Relaxed crystal structures

Au9Sn (C2/m), relaxed in r2SCAN:
{"group": "C2/m", "cell": {"a": 9.387, "b": 4.182, "c": 9.223, "beta": 88.4}, "sites": [["Au", "2a", 0, 0, 0], ["Au", "4i", 0.1004, 0, 0.2936], ["Au", "4i", 0.2015, 0, 0.6034], ["Au", "4i", 0.2983, 0, 0.9021], ["Au", "4i", 0.4, 0, 0.1958], ["Sn", "2d", 0, 0.5, 0.5]]}

Sr3Rh2Sn7 (Cmmm), relaxed in r2SCAN:
{"group": "Cmmm", "cell": {"a": 4.705, "b": 28.303, "c": 4.79}, "sites": [["Sr", "2a", 0, 0, 0], ["Sr", "4j", 0, 0.3179, 0.5], ["Rh", "4i", 0, 0.1274, 0], ["Sn", "2c", 0.5, 0, 0.5], ["Sn", "4i", 0, 0.2192, 0], ["Sn", "4i", 0, 0.4138, 0], ["Sn", "4j", 0, 0.0872, 0.5]]}

Ti4SnSb (I4mm), relaxed in r2SCAN:
{"group": "I4mm", "cell": {"a": 3.923, "c": 14.84}, "sites": [["Ti", "2a", 0, 0, 0], ["Ti", "2a", 0, 0, 0.3418], ["Ti", "4b", 0, 0.5, 0.1702], ["Sn", "2a", 0, 0, 0.8122], ["Sb", "2a", 0, 0, 0.5296]]}

Ti4SnSb (P-6m2), relaxed in r2SCAN:
{"group": "P-6m2", "cell": {"a": 4.745, "c": 5.6}, "sites": [["Ti", "2g", 0, 0, 0.2497], ["Ti", "1e", "2/3", "1/3", 0], ["Ti", "1d", "1/3", "2/3", 0.5], ["Sn", "1c", "1/3", "2/3", 0], ["Sb", "1f", "2/3", "1/3", 0.5]]}

La5Sn2Te2 (Cmce), relaxed in r2SCAN:
{"group": "Cmce", "cell": {"a": 16.322, "b": 8.557, "c": 8.579}, "sites": [["La", "4a", 0, 0, 0], ["La", "16g", 0.1336, 0.1704, 0.3323], ["Sn", "8f", 0, 0.1287, 0.629], ["Te", "8d", 0.2028, 0, 0]]}
